Relaxed structures from a DFT study of interstitial Pd inside the layer in free-standing monolayer 2H-MoS2

They can include metastable forms and reference structures, such as a clean host or a free molecule. Learned potentials proposed many of the starting structures, and made any amorphous part.

A slab (Mo36PdS72, charge -1, net moment 1 μB), relaxed in HSE06:
109
Lattice="18.902 0 0 -9.451 16.3696 0 0 0 19" pbc="T T F"
S -7.242 15.095 7.544
S 3.206 1.894 8.032
S -6.131 12.575 8.035
S -4.451 15.399 8.024
S 6.374 1.838 8.14
S -0.135 2.145 8.087
S 4.751 4.596 8.138
S 1.565 4.68 8.147
S 11.042 9.972 8.147
S -3.043 12.684 8.148
S 9.392 12.721 8.073
S 9.496 1.827 8.234
S 11.054 4.545 8.248
S 7.909 4.561 8.191
S -1.618 4.798 8.199
S -3.163 7.338 8.247
S 3.151 7.325 8.176
S 6.31 7.288 8.175
S 9.464 7.268 8.193
S 12.619 7.262 8.231
S 0.001 7.372 8.211
S -4.675 9.971 8.184
S -1.551 10.014 8.215
S 1.564 10.024 8.21
S 4.695 9.997 8.189
S 7.853 9.993 8.158
S 0.02 12.724 8.219
S 3.084 12.698 8.23
S 6.191 12.695 8.184
S -1.486 15.449 8.186
S 4.523 15.376 8.212
S 7.632 15.411 8.217
S 12.633 1.822 8.297
S 14.192 4.535 8.293
S 1.546 15.455 8.258
S 15.849 1.755 8.398
Pd 0.794 0.069 8.665
Mo -7.744 13.565 9.433
Mo -6.102 16.299 9.411
Mo 4.752 2.742 9.636
Mo 1.597 2.834 9.626
Mo -4.638 13.611 9.621
Mo 7.894 2.744 9.737
Mo 3.167 5.502 9.698
Mo 6.313 5.469 9.716
Mo 4.731 8.189 9.732
Mo 7.882 8.191 9.722
Mo 11.028 8.192 9.738
Mo -6.26 10.89 9.685
Mo -3.127 10.916 9.747
Mo 6.271 10.889 9.727
Mo 9.458 10.922 9.657
Mo -1.55 13.636 9.749
Mo 7.787 13.554 9.703
Mo -3.075 16.364 9.684
Mo 9.445 0.004 9.788
Mo 17.687 0.728 9.827
Mo 11.036 2.737 9.809
Mo -1.561 3.146 9.835
Mo 9.458 5.468 9.76
Mo 12.607 5.469 9.806
Mo -3.171 5.568 9.825
Mo 0.004 5.591 9.764
Mo -4.73 8.221 9.781
Mo -1.569 8.24 9.789
Mo 1.589 8.226 9.758
Mo 0.002 10.922 9.778
Mo 3.128 10.891 9.769
Mo 1.544 13.623 9.8
Mo 4.62 13.581 9.794
Mo 5.97 16.143 9.849
Mo 3.072 16.347 9.839
Mo 14.188 2.73 9.858
S -7.899 15.504 10.724
S 3.149 1.724 11.063
S -6.294 12.774 11.135
S 9.544 12.801 11.114
S -4.72 15.456 11.137
S 6.277 1.826 11.232
S 4.727 4.526 11.227
S 1.622 4.582 11.236
S 7.905 10.029 11.244
S 11.02 10.048 11.238
S 9.426 1.839 11.328
S 15.835 1.773 11.336
S 0.019 2.084 11.323
S 7.864 4.561 11.286
S 11.01 4.573 11.339
S 3.174 7.279 11.281
S 6.313 7.277 11.272
S 9.446 7.302 11.289
S 12.581 7.315 11.324
S 0.035 7.363 11.332
S -1.578 10.044 11.333
S 1.574 10.006 11.329
S 4.731 9.978 11.296
S -4.734 10.054 11.299
S -3.16 12.75 11.267
S -0.028 12.726 11.338
S 6.271 12.669 11.297
S 7.725 15.347 11.34
S -1.596 15.461 11.303
S 12.591 1.83 11.381
S 14.171 4.575 11.375
S -1.566 4.819 11.433
S -3.169 7.38 11.358
S 3.091 12.664 11.35
S 1.498 15.442 11.368
S 4.518 15.329 11.456

A slab (Mo36PdS72, charge -1, net moment 1 μB), relaxed in HSE06:
109
Lattice="18.902 0 0 -9.451 16.3696 0 0 0 19" pbc="T T F"
S -7.246 15.098 7.534
S -6.133 12.557 8.032
S -4.49 15.403 8.033
S 6.353 1.832 8.133
S 3.145 1.878 8.059
S 4.738 4.579 8.141
S 7.855 9.977 8.14
S 11.041 9.951 8.133
S -3.056 12.677 8.132
S 9.397 12.707 8.058
S 9.496 1.817 8.228
S -0.08 2.04 8.232
S 7.911 4.545 8.182
S 11.068 4.523 8.25
S 1.559 4.665 8.174
S -1.601 4.759 8.228
S 9.47 7.247 8.182
S 12.626 7.237 8.228
S -3.156 7.318 8.245
S 3.148 7.313 8.17
S 6.31 7.27 8.162
S -0.002 7.354 8.216
S -4.679 9.953 8.173
S -1.559 10.004 8.202
S 1.557 10.014 8.194
S 4.692 9.986 8.169
S 0.008 12.718 8.202
S 3.081 12.695 8.215
S 6.19 12.687 8.173
S -1.508 15.445 8.173
S 1.536 15.445 8.245
S 4.529 15.378 8.227
S 7.645 15.419 8.231
S 12.652 1.805 8.312
S 14.214 4.511 8.312
S 15.886 1.742 8.466
Pd -8.883 16.041 8.753
Mo -7.742 13.573 9.417
Mo -6.175 16.288 9.417
Mo 4.734 2.723 9.64
Mo 9.459 10.909 9.64
Mo -4.65 13.598 9.611
Mo 7.886 2.73 9.728
Mo 1.603 2.857 9.701
Mo 3.17 5.503 9.707
Mo 6.313 5.453 9.707
Mo 4.732 8.181 9.716
Mo 7.885 8.176 9.707
Mo 11.03 8.175 9.728
Mo -6.269 10.871 9.673
Mo -3.135 10.911 9.732
Mo 6.27 10.874 9.706
Mo -1.565 13.629 9.732
Mo 7.777 13.553 9.7
Mo -3.098 16.363 9.673
Mo 11.038 2.718 9.811
Mo 9.463 5.45 9.752
Mo 12.616 5.452 9.811
Mo -3.148 5.565 9.841
Mo 0.01 5.585 9.787
Mo -4.729 8.207 9.776
Mo -1.573 8.238 9.785
Mo 1.588 8.223 9.75
Mo -0.006 10.916 9.762
Mo 3.123 10.883 9.75
Mo 1.531 13.613 9.785
Mo 4.619 13.569 9.786
Mo 3.058 16.314 9.84
Mo -0.021 16.362 9.776
Mo 14.203 2.713 9.889
Mo -1.549 3.137 9.895
Mo 5.959 16.143 9.895
Mo 17.685 0.703 9.966
S -7.845 15.442 10.843
S 3.144 1.703 11.091
S -6.3 12.756 11.117
S 9.548 12.796 11.09
S -4.746 15.448 11.117
S 6.269 1.816 11.228
S 4.731 4.516 11.225
S 7.905 10.015 11.225
S 11.013 10.033 11.227
S 9.418 1.823 11.32
S 7.865 4.546 11.277
S 1.635 4.623 11.281
S 11.013 4.555 11.337
S 3.18 7.289 11.277
S 6.315 7.267 11.257
S 9.447 7.285 11.277
S 12.582 7.302 11.32
S 0.035 7.375 11.334
S -4.739 10.043 11.287
S -1.584 10.045 11.321
S 1.57 10.007 11.314
S 4.729 9.971 11.277
S 6.265 12.643 11.28
S -3.168 12.742 11.255
S -0.04 12.719 11.321
S 3.081 12.652 11.333
S -1.616 15.452 11.287
S 12.583 1.803 11.391
S 15.843 1.766 11.399
S 0.05 2.094 11.402
S 14.181 4.571 11.391
S -3.167 7.383 11.361
S 7.663 15.279 11.401
S 1.473 15.421 11.361
S -1.56 4.835 11.466
S 4.484 15.303 11.466

A slab (Mo36PdS72, charge +2), relaxed in rev-vdW-DF2:
109
Lattice="19.0201 0 0 -9.5101 16.4719 0 0 0 19" pbc="T T F"
S 0.027 2.109 7.532
S -1.589 4.853 7.508
S 4.513 15.421 7.508
S 7.698 15.395 7.532
S 12.642 1.834 7.607
S 15.904 1.799 7.57
S 14.243 4.607 7.607
S -3.198 7.417 7.646
S 1.488 15.533 7.646
S 9.471 1.838 7.682
S 1.642 4.634 7.707
S 7.915 4.576 7.717
S 11.069 4.591 7.663
S 3.203 7.325 7.712
S 6.358 7.31 7.728
S 9.505 7.33 7.717
S 0.033 7.41 7.661
S 12.653 7.35 7.682
S 4.768 10.035 7.712
S -4.772 10.104 7.722
S -1.597 10.103 7.687
S 1.583 10.068 7.683
S 3.11 12.739 7.661
S 6.318 12.732 7.707
S -0.037 12.803 7.687
S -1.626 15.552 7.722
S 6.315 1.824 7.766
S 4.772 4.536 7.759
S 7.967 10.071 7.759
S 11.088 10.091 7.766
S -3.192 12.824 7.757
S 3.161 1.736 7.881
S -6.345 12.837 7.89
S 9.587 12.866 7.881
S -4.779 15.548 7.89
S -7.918 15.553 8.16
Mo 17.768 0.724 8.992
Mo 14.27 2.743 9.125
Mo -1.554 3.159 9.095
Mo 5.998 16.238 9.095
Mo 11.095 2.746 9.215
Mo 12.68 5.49 9.215
Mo -3.188 5.569 9.179
Mo 0.008 5.591 9.221
Mo -1.584 8.271 9.237
Mo 1.555 13.709 9.237
Mo 4.672 13.669 9.221
Mo 3.094 16.449 9.179
Mo 9.491 0.002 9.252
Mo 1.595 2.837 9.293
Mo 7.93 2.752 9.294
Mo 3.194 5.513 9.298
Mo 6.353 5.489 9.305
Mo 9.514 5.488 9.269
Mo 4.771 8.227 9.292
Mo 7.932 8.225 9.305
Mo 11.091 8.228 9.294
Mo 1.602 8.262 9.263
Mo 14.253 8.252 9.252
Mo 6.333 10.949 9.298
Mo -3.159 10.978 9.298
Mo 0 10.981 9.262
Mo 3.156 10.954 9.263
Mo -1.576 13.719 9.298
Mo 7.851 13.671 9.293
Mo 6.387 0.007 9.353
Mo 4.768 2.735 9.373
Mo 12.698 10.937 9.353
Mo 9.525 10.975 9.373
Mo -4.69 13.689 9.421
Mo -7.813 13.679 9.605
Mo -6.242 16.398 9.605
Pd -8.96 16.156 10.188
S 15.978 1.756 10.551
S 12.723 1.832 10.733
S 14.285 4.537 10.733
S 9.548 1.837 10.823
S -0.058 2.01 10.809
S 11.121 4.56 10.801
S 1.568 4.666 10.838
S -1.612 4.752 10.814
S -3.181 7.344 10.796
S 12.693 7.285 10.822
S 0.003 7.377 10.819
S -1.565 10.056 10.842
S 1.58 10.069 10.841
S 0.019 12.799 10.842
S 3.123 12.781 10.819
S 6.254 12.781 10.838
S 4.589 15.492 10.815
S 7.742 15.517 10.808
S 1.56 15.555 10.796
S 6.391 1.851 10.914
S 4.772 4.603 10.893
S 7.952 4.58 10.862
S 3.174 7.344 10.859
S 6.35 7.315 10.875
S 9.52 7.295 10.862
S -4.714 10.012 10.877
S 7.91 10.037 10.893
S 11.102 10.011 10.914
S 4.737 10.051 10.858
S -3.079 12.759 10.92
S -1.518 15.548 10.877
S 3.157 1.915 10.979
S -6.19 12.639 11.014
S 9.43 12.78 10.979
S -4.53 15.513 11.014
S -7.331 15.214 11.492

A slab (Mo36PdS72, charge +1, net moment 1 μB), relaxed in r2SCAN+rVV10:
109
Lattice="19.0338 0 0 -9.5169 16.4837 0 0 0 19" pbc="T T F"
S 0.044 2.101 7.548
S -1.583 4.845 7.525
S 4.53 15.433 7.526
S 7.719 15.395 7.548
S 12.661 1.833 7.616
S 15.922 1.797 7.579
S 14.26 4.602 7.616
S 9.483 1.839 7.691
S 7.922 4.578 7.726
S 11.082 4.591 7.673
S 1.645 4.653 7.708
S 3.204 7.337 7.717
S 6.362 7.316 7.737
S 9.513 7.335 7.726
S -3.197 7.416 7.653
S 0.031 7.417 7.667
S 12.666 7.352 7.691
S 4.765 10.041 7.717
S -4.774 10.109 7.728
S -1.598 10.109 7.69
S 1.581 10.077 7.687
S 3.109 12.749 7.667
S 6.31 12.733 7.708
S -0.037 12.813 7.69
S 1.496 15.545 7.653
S -1.625 15.564 7.728
S 6.316 1.826 7.776
S 4.772 4.542 7.769
S 7.969 10.081 7.769
S 11.093 10.101 7.776
S -3.191 12.832 7.76
S 3.161 1.73 7.897
S -6.349 12.847 7.896
S 9.6 12.881 7.897
S -4.783 15.559 7.896
S -7.904 15.552 8.141
Mo 17.81 0.707 8.992
Mo 14.291 2.739 9.124
Mo -1.543 3.139 9.096
Mo 6.027 16.251 9.096
Mo 9.501 0.001 9.246
Mo 11.11 2.745 9.212
Mo 12.695 5.491 9.212
Mo -3.185 5.568 9.175
Mo 0.009 5.603 9.216
Mo -4.767 8.256 9.246
Mo -1.585 8.279 9.23
Mo 1.555 13.717 9.23
Mo 4.669 13.675 9.216
Mo 3.102 16.458 9.175
Mo 6.393 0.002 9.347
Mo 7.938 2.753 9.289
Mo 1.604 2.866 9.29
Mo 3.194 5.53 9.292
Mo 6.357 5.492 9.3
Mo 9.523 5.491 9.265
Mo 4.77 8.235 9.286
Mo 7.939 8.233 9.3
Mo 11.102 8.233 9.289
Mo 1.601 8.273 9.255
Mo 12.711 10.947 9.347
Mo -3.159 10.984 9.289
Mo -0.002 10.991 9.253
Mo 3.153 10.962 9.255
Mo 6.325 10.952 9.292
Mo -1.575 13.728 9.289
Mo 7.837 13.662 9.29
Mo 4.766 2.74 9.368
Mo 9.527 10.986 9.368
Mo -4.69 13.697 9.409
Mo -7.813 13.69 9.597
Mo -6.245 16.405 9.597
Pd -8.976 16.172 10.221
S 15.998 1.753 10.542
S 12.74 1.83 10.718
S 14.302 4.536 10.718
S 9.557 1.836 10.804
S -0.035 2.009 10.789
S 7.958 4.582 10.843
S 11.134 4.561 10.783
S 1.573 4.686 10.827
S -1.606 4.75 10.79
S -3.18 7.347 10.777
S 9.528 7.301 10.843
S 12.706 7.289 10.804
S 0.001 7.388 10.8
S 3.174 7.356 10.84
S -1.567 10.065 10.821
S 1.577 10.079 10.821
S 4.733 10.057 10.84
S 0.017 12.808 10.821
S 3.12 12.789 10.8
S 6.246 12.779 10.827
S 4.6 15.5 10.79
S 7.76 15.509 10.789
S 1.565 15.564 10.777
S 6.392 1.851 10.893
S 4.771 4.609 10.874
S 6.353 7.322 10.855
S -4.716 10.019 10.856
S 7.911 10.047 10.874
S 11.11 10.022 10.894
S -3.08 12.768 10.897
S -1.518 15.559 10.856
S 3.156 1.905 10.958
S -6.192 12.653 10.991
S 9.445 12.798 10.958
S -4.537 15.52 10.991
S -7.336 15.225 11.475

A slab (Mo36PdS72, charge +1, net moment 1 μB), relaxed in rev-vdW-DF2:
109
Lattice="19.0201 0 0 -9.5101 16.4719 0 0 0 19" pbc="T T F"
S 0.054 2.102 7.529
S -1.58 4.844 7.505
S 4.525 15.418 7.505
S 7.716 15.375 7.529
S 12.652 1.83 7.598
S 15.915 1.793 7.566
S 14.251 4.6 7.598
S -3.195 7.413 7.634
S 0.031 7.413 7.649
S 3.106 12.738 7.649
S 1.493 15.532 7.634
S 9.475 1.838 7.673
S 1.645 4.649 7.694
S 7.915 4.575 7.709
S 11.074 4.588 7.655
S 3.201 7.332 7.701
S 6.357 7.311 7.721
S 9.506 7.33 7.71
S 12.656 7.347 7.673
S 4.761 10.034 7.701
S -4.773 10.104 7.71
S -1.598 10.103 7.673
S 1.579 10.069 7.671
S 6.307 12.723 7.694
S -3.193 12.825 7.743
S -0.039 12.804 7.673
S -1.627 15.553 7.71
S 6.311 1.826 7.76
S 4.768 4.539 7.753
S 7.963 10.073 7.753
S 11.084 10.094 7.76
S 3.161 1.728 7.883
S -6.35 12.843 7.882
S 9.594 12.871 7.883
S -4.788 15.55 7.882
S -7.912 15.549 8.131
Mo 17.811 0.698 8.975
Mo 14.283 2.735 9.117
Mo -1.541 3.138 9.088
Mo 6.022 16.237 9.088
Mo 9.493 0 9.24
Mo 11.102 2.742 9.205
Mo 12.687 5.486 9.205
Mo -3.182 5.566 9.168
Mo 0.009 5.599 9.211
Mo -4.764 8.25 9.24
Mo -1.584 8.273 9.225
Mo -0.003 10.983 9.248
Mo 1.553 13.707 9.225
Mo 4.666 13.664 9.211
Mo 3.099 16.445 9.168
Mo 6.386 0.003 9.341
Mo 7.933 2.751 9.284
Mo 1.603 2.861 9.288
Mo 3.192 5.527 9.289
Mo 6.352 5.489 9.297
Mo 9.517 5.487 9.26
Mo 4.766 8.23 9.283
Mo 7.933 8.226 9.297
Mo 11.094 8.227 9.284
Mo 1.599 8.267 9.252
Mo 6.32 10.944 9.289
Mo 12.7 10.939 9.341
Mo -3.159 10.977 9.284
Mo 3.15 10.954 9.252
Mo -1.576 13.719 9.284
Mo 7.834 13.653 9.288
Mo 4.764 2.739 9.365
Mo 9.52 10.977 9.366
Mo -4.69 13.689 9.406
Mo -7.815 13.68 9.598
Mo -6.245 16.399 9.597
Pd -8.972 16.162 10.253
S 15.991 1.749 10.539
S 12.732 1.827 10.723
S 14.294 4.532 10.723
S 9.552 1.834 10.81
S -0.043 2.019 10.797
S 11.127 4.557 10.789
S -1.607 4.747 10.797
S 1.57 4.684 10.835
S -3.178 7.342 10.783
S 12.698 7.283 10.81
S 0 7.383 10.808
S 3.171 7.352 10.85
S -1.567 10.058 10.828
S 1.574 10.072 10.829
S 4.728 10.05 10.85
S 0.016 12.8 10.828
S 3.116 12.781 10.808
S 6.239 12.77 10.835
S 4.595 15.49 10.798
S 7.741 15.5 10.797
S 1.563 15.553 10.783
S 6.39 1.849 10.901
S 4.769 4.608 10.883
S 7.954 4.578 10.851
S 6.348 7.316 10.863
S 9.522 7.295 10.851
S -4.713 10.012 10.863
S 7.904 10.038 10.883
S 11.103 10.014 10.901
S -3.079 12.759 10.905
S -1.517 15.547 10.862
S 3.155 1.91 10.968
S -6.188 12.642 11
S 9.434 12.784 10.968
S -4.532 15.51 11
S -7.32 15.208 11.495

A slab (Mo36PdS72, net moment 2 μB), relaxed in r2SCAN+rVV10:
109
Lattice="19.0338 0 0 -9.5169 16.4837 0 0 0 19" pbc="T T F"
S -7.32 15.215 7.532
S 3.169 1.891 8.046
S -6.18 12.647 8.019
S 9.465 12.793 8.046
S -4.526 15.513 8.019
S 6.394 1.846 8.118
S 4.769 4.608 8.129
S 7.911 10.049 8.129
S 11.116 10.023 8.118
S -3.076 12.765 8.118
S 9.555 1.833 8.205
S -0.071 2.031 8.196
S 7.957 4.58 8.165
S 11.131 4.563 8.225
S 1.569 4.681 8.167
S -1.611 4.777 8.203
S 6.351 7.322 8.15
S 9.529 7.303 8.165
S 12.707 7.293 8.205
S -3.18 7.356 8.23
S 0.002 7.396 8.202
S 3.172 7.357 8.161
S -4.711 10.02 8.156
S -1.565 10.067 8.188
S 1.575 10.08 8.185
S 4.731 10.058 8.161
S 0.016 12.806 8.188
S 3.113 12.784 8.202
S 6.248 12.784 8.167
S 4.576 15.491 8.203
S 7.724 15.53 8.196
S -1.516 15.554 8.156
S 1.556 15.56 8.23
S 12.729 1.829 8.283
S 14.298 4.545 8.283
S 15.976 1.766 8.43
Pd -8.943 16.151 8.802
Mo -7.798 13.665 9.419
Mo -6.216 16.405 9.419
Mo 4.767 2.741 9.638
Mo 9.527 10.985 9.638
Mo -4.683 13.693 9.605
Mo 7.938 2.752 9.72
Mo 1.613 2.853 9.697
Mo 3.19 5.53 9.706
Mo 6.353 5.492 9.704
Mo 9.521 5.492 9.742
Mo 4.766 8.237 9.716
Mo 7.937 8.235 9.704
Mo 11.103 8.233 9.72
Mo 1.601 8.273 9.748
Mo -6.312 10.944 9.667
Mo -3.154 10.982 9.724
Mo 3.153 10.961 9.748
Mo 6.323 10.956 9.706
Mo -1.57 13.724 9.724
Mo 7.852 13.66 9.697
Mo -3.117 16.478 9.667
Mo 11.107 2.745 9.795
Mo 12.693 5.493 9.795
Mo -3.187 5.578 9.827
Mo 0.006 5.612 9.781
Mo -4.764 8.257 9.764
Mo -1.582 8.282 9.777
Mo 0 10.99 9.756
Mo 1.553 13.713 9.777
Mo 4.66 13.673 9.781
Mo -0.016 16.481 9.764
Mo 3.093 16.455 9.827
Mo 17.787 0.72 9.939
Mo 14.284 2.742 9.87
Mo -1.551 3.154 9.881
Mo 6.01 16.25 9.88
S -7.907 15.554 10.843
S 3.169 1.723 11.106
S -6.338 12.839 11.123
S 9.609 12.878 11.106
S -4.771 15.553 11.123
S 6.317 1.827 11.231
S 4.764 4.545 11.233
S 7.963 10.085 11.233
S 11.093 10.1 11.231
S 9.483 1.839 11.318
S 1.639 4.638 11.283
S 7.918 4.579 11.279
S 11.081 4.592 11.333
S 3.202 7.334 11.284
S 6.358 7.318 11.264
S 9.51 7.337 11.279
S 0.034 7.416 11.337
S 12.666 7.352 11.318
S 4.767 10.044 11.284
S -4.768 10.106 11.286
S -1.592 10.107 11.321
S 1.585 10.074 11.318
S 3.112 12.746 11.337
S 6.32 12.746 11.282
S -3.185 12.828 11.254
S -0.032 12.81 11.321
S -1.619 15.56 11.286
S 12.663 1.832 11.384
S 15.923 1.796 11.394
S 0.033 2.078 11.414
S 14.262 4.601 11.384
S -3.193 7.417 11.355
S 7.734 15.416 11.413
S 1.497 15.541 11.354
S -1.579 4.846 11.468
S 4.531 15.428 11.468

A slab (Mo36PdS72, net moment 2 μB), relaxed in rev-vdW-DF2:
109
Lattice="19.0201 0 0 -9.5101 16.4719 0 0 0 19" pbc="T T F"
S -7.301 15.197 7.509
S 3.169 1.898 8.036
S -6.178 12.637 8.012
S 9.451 12.778 8.036
S -4.523 15.504 8.012
S 6.391 1.844 8.113
S 4.767 4.607 8.123
S 6.346 7.317 8.146
S 7.904 10.04 8.123
S 11.109 10.015 8.113
S -3.075 12.757 8.115
S 9.548 1.831 8.204
S -0.076 2.044 8.183
S 7.952 4.577 8.161
S 11.124 4.559 8.223
S 1.566 4.678 8.162
S -1.612 4.777 8.198
S 9.522 7.297 8.161
S 12.699 7.287 8.204
S -3.178 7.353 8.228
S 0.001 7.392 8.198
S 3.168 7.352 8.156
S -4.708 10.014 8.154
S -1.565 10.061 8.186
S 1.573 10.073 8.181
S 4.727 10.052 8.156
S 0.015 12.797 8.186
S 3.109 12.776 8.198
S 6.242 12.776 8.162
S -1.516 15.542 8.154
S 1.553 15.547 8.228
S 4.568 15.48 8.197
S 7.703 15.516 8.183
S 12.72 1.826 8.281
S 14.289 4.543 8.281
S 15.968 1.763 8.431
Pd -8.94 16.141 8.762
Mo -7.802 13.654 9.421
Mo -6.216 16.401 9.421
Mo 4.765 2.74 9.643
Mo 9.519 10.975 9.643
Mo -4.684 13.686 9.611
Mo 7.932 2.749 9.728
Mo 1.612 2.844 9.697
Mo 3.187 5.525 9.712
Mo 6.349 5.489 9.711
Mo 4.763 8.231 9.724
Mo 7.931 8.229 9.711
Mo 11.095 8.227 9.729
Mo -6.31 10.938 9.676
Mo 6.319 10.949 9.712
Mo -3.154 10.976 9.734
Mo -1.572 13.716 9.734
Mo 7.853 13.654 9.697
Mo -3.118 16.467 9.676
Mo 11.099 2.742 9.805
Mo 9.514 5.488 9.751
Mo 12.685 5.489 9.805
Mo -3.184 5.577 9.838
Mo 0.006 5.607 9.789
Mo -4.762 8.253 9.775
Mo -1.581 8.277 9.788
Mo 1.599 8.267 9.756
Mo -0.001 10.982 9.766
Mo 3.15 10.953 9.756
Mo 1.552 13.703 9.787
Mo 4.658 13.663 9.788
Mo 3.089 16.441 9.837
Mo -0.018 16.469 9.775
Mo 17.782 0.715 9.941
Mo 14.275 2.74 9.879
Mo -1.551 3.156 9.888
Mo 6.002 16.237 9.888
S -7.921 15.555 10.846
S 3.167 1.725 11.123
S -6.342 12.837 11.141
S 9.599 12.867 11.123
S -4.779 15.545 11.141
S 6.311 1.826 11.251
S 9.475 1.838 11.34
S 4.761 4.542 11.252
S 1.637 4.629 11.297
S 7.911 4.576 11.3
S 3.199 7.327 11.303
S 6.353 7.313 11.284
S 9.502 7.332 11.3
S 12.656 7.348 11.34
S 4.765 10.038 11.303
S -4.768 10.103 11.309
S -1.593 10.102 11.343
S 1.584 10.067 11.339
S 7.957 10.078 11.252
S 11.084 10.094 11.251
S 6.32 12.74 11.297
S -3.188 12.822 11.275
S -0.034 12.801 11.343
S -1.623 15.549 11.309
S 12.654 1.829 11.406
S 15.916 1.792 11.405
S 0.04 2.074 11.427
S 11.072 4.588 11.354
S 14.253 4.599 11.406
S -3.191 7.415 11.378
S 0.035 7.41 11.358
S 3.11 12.737 11.358
S 7.734 15.401 11.426
S 1.493 15.528 11.378
S -1.577 4.844 11.491
S 4.527 15.415 11.491

A slab (Mo36PdS72, charge -1, net moment 1 μB), relaxed in r2SCAN+rVV10:
109
Lattice="19.0338 0 0 -9.5169 16.4837 0 0 0 19" pbc="T T F"
S -7.329 15.194 7.539
S 3.225 1.899 8.019
S -6.185 12.663 8.031
S -4.491 15.496 8.01
S 6.414 1.84 8.125
S -0.13 2.14 8.063
S 4.782 4.618 8.127
S 1.576 4.696 8.138
S 11.112 10.039 8.138
S -3.071 12.762 8.136
S 9.454 12.821 8.075
S 9.56 1.828 8.217
S 7.962 4.582 8.177
S 11.13 4.565 8.233
S -1.63 4.81 8.186
S 6.353 7.329 8.165
S 9.528 7.311 8.181
S 12.704 7.304 8.217
S -3.186 7.377 8.232
S 0 7.406 8.2
S 3.171 7.362 8.166
S -4.714 10.033 8.172
S -1.565 10.071 8.202
S 1.573 10.079 8.199
S 4.727 10.054 8.181
S 7.909 10.057 8.151
S 0.016 12.8 8.206
S 3.104 12.773 8.219
S 6.23 12.769 8.177
S -1.5 15.545 8.17
S 1.555 15.549 8.242
S 4.557 15.471 8.196
S 7.691 15.491 8.211
S 12.722 1.82 8.279
S 14.293 4.552 8.276
S 15.959 1.751 8.382
Pd 0.824 0.11 8.673
Mo -7.801 13.668 9.445
Mo -6.141 16.413 9.409
Mo 1.604 2.834 9.622
Mo 4.782 2.75 9.631
Mo -4.675 13.697 9.619
Mo 7.947 2.75 9.729
Mo 3.186 5.527 9.697
Mo 6.356 5.496 9.712
Mo 4.762 8.232 9.731
Mo 7.936 8.24 9.721
Mo 11.102 8.241 9.734
Mo -6.31 10.958 9.684
Mo -3.152 10.981 9.742
Mo 6.313 10.953 9.729
Mo 9.521 10.996 9.66
Mo 7.824 13.64 9.711
Mo -1.564 13.72 9.743
Mo -3.099 16.466 9.677
Mo 17.814 0.71 9.824
Mo 11.113 2.743 9.8
Mo 14.289 2.732 9.85
Mo -1.574 3.147 9.831
Mo 9.524 5.495 9.753
Mo 12.695 5.495 9.798
Mo -3.191 5.593 9.818
Mo 0.002 5.609 9.761
Mo -4.766 8.267 9.775
Mo -1.583 8.284 9.784
Mo 1.597 8.269 9.755
Mo -0.001 10.985 9.774
Mo 3.147 10.954 9.767
Mo 1.552 13.706 9.795
Mo 4.651 13.664 9.792
Mo 6.008 16.244 9.843
Mo 3.094 16.447 9.831
Mo -0.008 16.476 9.779
S -7.953 15.599 10.739
S 3.17 1.733 11.07
S -6.337 12.853 11.144
S 9.597 12.891 11.126
S -4.754 15.555 11.144
S 6.321 1.828 11.234
S 4.759 4.546 11.233
S 1.63 4.597 11.241
S 11.094 10.109 11.246
S 9.492 1.839 11.327
S 15.937 1.77 11.34
S 0.015 2.074 11.331
S 7.92 4.579 11.288
S 11.089 4.591 11.338
S 3.193 7.316 11.289
S 6.356 7.316 11.278
S 9.512 7.34 11.293
S 0.032 7.397 11.336
S 12.667 7.352 11.326
S 4.76 10.034 11.304
S -4.77 10.111 11.303
S -1.592 10.101 11.337
S 1.581 10.062 11.334
S 7.96 10.088 11.253
S 6.302 12.744 11.311
S -3.182 12.827 11.271
S -0.031 12.804 11.341
S -1.608 15.558 11.305
S 12.679 1.829 11.38
S 14.271 4.591 11.375
S -1.582 4.831 11.436
S -3.194 7.417 11.36
S 3.108 12.742 11.354
S 7.773 15.442 11.351
S 1.507 15.538 11.369
S 4.548 15.429 11.461
